Relaxed structures from a DFT study of these cases:
- the Ti-O pair (Ti on Mo's site and interstitial O) in Mo (Im-3m); 108-site supercell
- Ti on Mo's site in Mo (Im-3m); 108-site supercell
- interstitial O in Mo (Im-3m); 108-site supercell

They can include metastable forms, forms that only their symmetry keeps from distorting, and reference structures, such as a clean host or a free molecule. Many lattices were held, and may come from another functional. Learned potentials proposed many of the starting structures, and made any amorphous part.

A supercell with Ti in place of Mo and interstitial O (107 Mo, 1 O and 1 Ti atoms), relaxed in r2SCAN:
109
Lattice="0 -9.4647 -9.4647 9.4647 -9.4647 0 -9.4647 -9.4647 0" pbc="T T T"
Mo 3.152 -25.236 -9.463
Mo 3.158 -15.771 -9.463
O -1.577 -25.177 -7.887
Mo 1.582 -23.635 -7.887
Ti -1.577 -23.312 -7.887
Mo -4.741 -20.485 -7.887
Mo 1.586 -20.485 -7.887
Mo 4.727 -20.526 -7.887
Mo -1.577 -20.422 -7.887
Mo 7.887 -17.665 -7.887
Mo -7.885 -17.368 -7.887
Mo 4.73 -17.368 -7.887
Mo -4.74 -17.346 -7.887
Mo -1.577 -17.33 -7.887
Mo 1.585 -17.346 -7.887
Mo -4.737 -14.204 -7.887
Mo -1.577 -14.225 -7.887
Mo 1.582 -14.204 -7.887
Mo 4.728 -14.17 -7.887
Mo -1.577 -11.15 -7.887
Mo 1.583 -11.062 -7.887
Mo -3.181 -22.027 -6.283
Mo 0.027 -22.027 -6.283
Mo -6.309 -18.925 -6.309
Mo -3.159 -18.901 -6.306
Mo 0.004 -18.901 -6.306
Mo 3.154 -18.925 -6.309
Mo -9.447 -15.755 -6.292
Mo -6.313 -15.771 -6.311
Mo -3.157 -15.771 -6.308
Mo 0.002 -15.771 -6.308
Mo 3.158 -15.771 -6.311
Mo 6.292 -15.755 -6.292
Mo -6.305 -12.616 -6.307
Mo -3.159 -12.638 -6.306
Mo 0.004 -12.638 -6.306
Mo 3.15 -12.616 -6.307
Mo -3.166 -9.5 -6.299
Mo 0.011 -9.5 -6.299
Mo -1.577 -20.485 -4.723
Mo 1.579 -20.509 -4.731
Mo -4.74 -17.353 -4.725
Mo 1.585 -17.353 -4.725
Mo -1.577 -17.346 -4.725
Mo 4.74 -17.342 -4.74
Mo -7.891 -14.21 -4.736
Mo -4.739 -14.202 -4.725
Mo -1.577 -14.204 -4.727
Mo 1.584 -14.202 -4.725
Mo 4.736 -14.21 -4.736
Mo 7.887 -14.17 -4.728
Mo -1.577 -11.062 -4.727
Mo -4.742 -11.046 -4.723
Mo 1.587 -11.046 -4.723
Mo 4.731 -11.044 -4.731
Mo -1.577 -7.904 -4.73
Mo 1.569 -7.878 -4.74
Mo -3.156 -18.925 -3.156
Mo 0.001 -18.925 -3.156
Mo 3.155 -18.925 -3.155
Mo -6.31 -15.769 -3.155
Mo -3.153 -15.771 -3.152
Mo -0.002 -15.771 -3.152
Mo 3.155 -15.769 -3.155
Mo 6.311 -15.771 -3.158
Mo -6.31 -12.611 -3.155
Mo -3.157 -12.616 -3.16
Mo 0.002 -12.616 -3.16
Mo 3.155 -12.611 -3.155
Mo -3.156 -9.461 -3.154
Mo 0.001 -9.461 -3.154
Mo 3.155 -9.46 -3.155
Mo -0.002 -6.306 -3.158
Mo 6.307 -12.616 -3.15
Mo 0.002 -3.151 -3.15
Mo -1.577 -17.368 -1.58
Mo 1.569 -17.342 -1.569
Mo -4.729 -14.21 -1.574
Mo -1.577 -14.17 -1.582
Mo 1.574 -14.21 -1.574
Mo 4.725 -14.202 -1.584
Mo 7.887 -11.062 -1.583
Mo -7.878 -11.046 -1.587
Mo -4.734 -11.044 -1.579
Mo -1.577 -11.02 -1.586
Mo 1.579 -11.044 -1.579
Mo 4.723 -11.046 -1.587
Mo -4.74 -7.888 -1.585
Mo -1.577 -7.881 -1.585
Mo 1.585 -7.888 -1.585
Mo 4.74 -7.878 -1.569
Mo -1.577 -4.739 -1.582
Mo 1.584 -4.737 -1.584
Mo -3.173 -15.755 -0.018
Mo 0.018 -15.755 -0.018
Mo -3.181 -12.562 -0.027
Mo 0.027 -12.562 -0.027
Mo 3.16 -12.616 -0.002
Mo -6.309 -9.461 -0.001
Mo 3.154 -9.461 -0.001
Mo 6.299 -9.5 -0.011
Mo -3.159 -9.436 -0.004
Mo 0.004 -9.436 -0.004
Mo -3.157 -6.306 -0.002
Mo 0.002 -6.306 -0.002
Mo -3.159 -3.173 -0.004
Mo 0.004 -3.173 -0.004
Mo 3.15 -3.151 -0.002
Mo 0.011 -0.035 -0.011

A supercell with Ti in place of Mo and interstitial O (107 Mo, 1 O and 1 Ti atoms), relaxed in r2SCAN:
109
Lattice="0 -9.4647 -9.4647 9.4647 -9.4647 0 -9.4647 -9.4647 0" pbc="T T T"
Mo 3.158 -22.079 -9.461
Mo -6.314 -18.935 -9.458
Mo -3.152 -18.931 -9.458
Mo 0.005 -18.928 -9.461
Mo 3.158 -18.926 -9.455
Mo 9.46 -18.923 -9.457
Mo -6.31 -15.773 -9.458
Mo 0.007 -15.77 -9.457
Mo -3.15 -12.612 -9.457
Mo 0.01 -12.61 -9.46
Mo 3.164 -12.627 -9.455
Mo -3.151 -15.772 -9.438
Mo 1.568 -23.657 -7.887
Ti -1.555 -23.644 -7.887
Mo -4.729 -20.51 -7.887
Mo -1.573 -20.519 -7.887
Mo 1.58 -20.504 -7.887
Mo 4.738 -20.511 -7.887
Mo -4.736 -17.357 -7.887
Mo -1.575 -17.352 -7.887
Mo 4.689 -17.395 -7.887
Mo -7.89 -17.35 -7.887
Mo 1.572 -17.347 -7.887
Mo 7.896 -17.348 -7.887
O 6.565 -15.575 -7.887
Mo -4.732 -14.194 -7.887
Mo -1.572 -14.192 -7.887
Mo 1.585 -14.201 -7.887
Mo 4.733 -14.191 -7.887
Mo -1.58 -11.032 -7.887
Mo 1.578 -11.042 -7.887
Mo 0.015 -22.07 -6.295
Mo 3.158 -22.079 -6.313
Mo -3.152 -18.931 -6.317
Mo 0.005 -18.928 -6.313
Mo 3.158 -18.926 -6.319
Mo -6.31 -15.773 -6.317
Mo -3.151 -15.772 -6.337
Mo 0.007 -15.77 -6.317
Mo 3.159 -15.78 -6.3
Mo -3.15 -12.612 -6.317
Mo 0.01 -12.61 -6.315
Mo 3.164 -12.627 -6.319
Mo 6.305 -12.598 -6.278
Mo -3.161 -9.46 -6.299
Mo -0.005 -9.458 -6.318
Mo 3.151 -9.47 -6.316
Mo 0.027 -6.314 -6.275
Mo 6.276 -15.799 -5.98
Mo -4.739 -17.359 -4.757
Mo -1.575 -17.356 -4.753
Mo -4.736 -14.194 -4.753
Mo -1.573 -14.192 -4.755
Mo -1.574 -20.503 -4.73
Mo 1.571 -20.513 -4.735
Mo 1.575 -17.358 -4.73
Mo 4.712 -17.371 -4.677
Mo -7.883 -14.193 -4.73
Mo 1.579 -14.195 -4.734
Mo 4.715 -14.191 -4.686
Mo 7.899 -14.184 -4.7
Mo -4.739 -11.044 -4.73
Mo -1.576 -11.04 -4.735
Mo 1.581 -11.039 -4.727
Mo 4.735 -11.047 -4.739
Mo -1.573 -7.903 -4.69
Mo 1.573 -7.885 -4.739
Mo -3.156 -15.775 -3.262
Mo -3.152 -18.936 -3.175
Mo 0.005 -18.934 -3.159
Mo -6.317 -15.772 -3.175
Mo 0.004 -15.771 -3.178
Mo -6.315 -12.614 -3.159
Mo -3.151 -12.615 -3.178
Mo 0.006 -12.613 -3.167
Mo 3.15 -12.614 -3.151
Mo 0.005 -9.47 -3.151
Mo 3.147 -9.473 -3.162
Mo 3.147 -15.772 -3.134
Mo 6.313 -12.615 -3.132
Mo -6.318 -9.473 -3.148
Mo -3.152 -9.472 -3.135
Mo 0.004 -6.306 -3.132
Mo 0.006 -3.149 -3.143
Mo -3.156 -6.311 -3.048
Mo -1.573 -17.367 -1.62
Mo 1.573 -17.349 -1.571
Mo -4.75 -14.191 -1.624
Mo -1.566 -14.184 -1.61
Mo 1.582 -14.193 -1.58
Mo 4.729 -14.194 -1.556
Mo -7.884 -11.039 -1.583
Mo -4.73 -11.047 -1.571
Mo -1.574 -11.038 -1.58
Mo 1.571 -11.048 -1.574
Mo 4.726 -11.044 -1.579
Mo 7.889 -11.04 -1.575
Mo -4.739 -7.895 -1.553
Mo -1.575 -7.891 -1.557
Mo 1.575 -7.894 -1.58
Mo 4.712 -7.906 -1.633
Mo -1.573 -4.727 -1.554
Mo 1.579 -4.731 -1.576
Mo -3.188 -15.799 -0.33
Mo 0.027 -15.779 -0.035
Mo -3.159 -12.598 -0.032
Mo 0.015 -12.606 -0.015
Mo 6.303 -9.46 -0.011
Mo 3.159 -6.316 -0.01

A supercell with Ti in place of Mo and interstitial O (107 Mo, 1 O and 1 Ti atoms), relaxed in r2SCAN:
109
Lattice="0 -9.4647 -9.4647 9.4647 -9.4647 0 -9.4647 -9.4647 0" pbc="T T T"
Mo -3.159 -15.773 -9.461
O 1.568 -25.24 -7.887
Ti -1.582 -23.644 -7.887
Mo 1.566 -23.293 -7.887
Mo -4.726 -20.529 -7.887
Mo -1.585 -20.49 -7.887
Mo 4.739 -20.484 -7.887
Mo 1.579 -20.377 -7.887
Mo -7.885 -17.718 -7.887
Mo -4.729 -17.373 -7.887
Mo 7.879 -17.369 -7.887
Mo -1.585 -17.343 -7.887
Mo 1.578 -17.319 -7.887
Mo 4.738 -17.346 -7.887
Mo -4.73 -14.175 -7.887
Mo -1.585 -14.205 -7.887
Mo 1.578 -14.231 -7.887
Mo 4.749 -14.206 -7.887
Mo 1.578 -11.171 -7.887
Mo -1.585 -11.066 -7.887
Mo -0.008 -22.024 -6.29
Mo 3.171 -22.033 -6.297
Mo -3.154 -18.925 -6.307
Mo -0.006 -18.899 -6.305
Mo 3.161 -18.902 -6.305
Mo -6.295 -15.772 -6.299
Mo -3.159 -15.773 -6.314
Mo -0.004 -15.773 -6.305
Mo 3.157 -15.774 -6.306
Mo 6.308 -15.783 -6.304
Mo -3.154 -12.621 -6.307
Mo -0.005 -12.645 -6.304
Mo 3.159 -12.647 -6.305
Mo 6.304 -12.613 -6.299
Mo -3.154 -9.467 -6.307
Mo -0.014 -9.517 -6.297
Mo 3.17 -9.516 -6.298
Mo -0.003 -6.314 -6.302
Mo -1.585 -20.5 -4.723
Mo 1.573 -20.487 -4.729
Mo -4.741 -17.345 -4.737
Mo -1.585 -17.348 -4.724
Mo 1.579 -17.345 -4.722
Mo 4.744 -17.343 -4.729
Mo -7.887 -14.176 -4.728
Mo -4.74 -14.207 -4.739
Mo -1.585 -14.202 -4.724
Mo 1.578 -14.205 -4.724
Mo 4.739 -14.201 -4.724
Mo 7.893 -14.206 -4.748
Mo 1.579 -11.064 -4.724
Mo 4.745 -11.053 -4.73
Mo -4.727 -11.035 -4.723
Mo -1.585 -11.048 -4.724
Mo -1.571 -7.881 -4.739
Mo 1.572 -7.905 -4.733
Mo -0.006 -18.928 -3.154
Mo -6.314 -15.773 -3.16
Mo -3.154 -15.774 -3.158
Mo -6.306 -12.622 -3.155
Mo -3.154 -12.616 -3.157
Mo -0.004 -12.622 -3.155
Mo 3.159 -12.622 -3.155
Mo 6.311 -12.616 -3.153
Mo -6.308 -9.463 -3.154
Mo -3.154 -9.469 -3.154
Mo -0.006 -9.464 -3.156
Mo 3.157 -9.463 -3.156
Mo 6.311 -9.469 -3.156
Mo -3.154 -6.309 -3.152
Mo 0.001 -6.309 -3.162
Mo -0.004 -3.157 -3.154
Mo 0.001 -15.774 -3.147
Mo 3.151 -15.773 -3.15
Mo 1.572 -17.369 -1.576
Mo -1.571 -17.346 -1.571
Mo -4.726 -14.201 -1.586
Mo -1.571 -14.206 -1.562
Mo 1.578 -14.176 -1.582
Mo 4.724 -14.207 -1.57
Mo -7.885 -11.064 -1.586
Mo -4.72 -11.053 -1.58
Mo -1.585 -11.035 -1.586
Mo 1.573 -11.022 -1.581
Mo 4.738 -11.035 -1.587
Mo 7.879 -11.048 -1.586
Mo -4.741 -7.88 -1.572
Mo -1.585 -7.883 -1.586
Mo 1.579 -7.88 -1.587
Mo 4.744 -7.878 -1.58
Mo -1.585 -4.737 -1.586
Mo 1.578 -4.74 -1.586
Mo -0.003 -15.779 -0.008
Mo -3.16 -12.613 -0.011
Mo -0.008 -12.559 -0.02
Mo 3.171 -12.568 -0.013
Mo -6.295 -9.516 -0.012
Mo -3.154 -9.46 -0.003
Mo 6.311 -9.467 -0.003
Mo -0.006 -9.435 -0.005
Mo 3.161 -9.438 -0.004
Mo -6.295 -6.307 -0.011
Mo -0.004 -6.309 -0.005
Mo 3.157 -6.309 -0.003
Mo 6.308 -6.319 -0.006
Mo -3.154 -3.156 -0.003
Mo -0.005 -3.181 -0.006
Mo 3.159 -3.182 -0.004
Mo -0.014 -0.052 -0.013
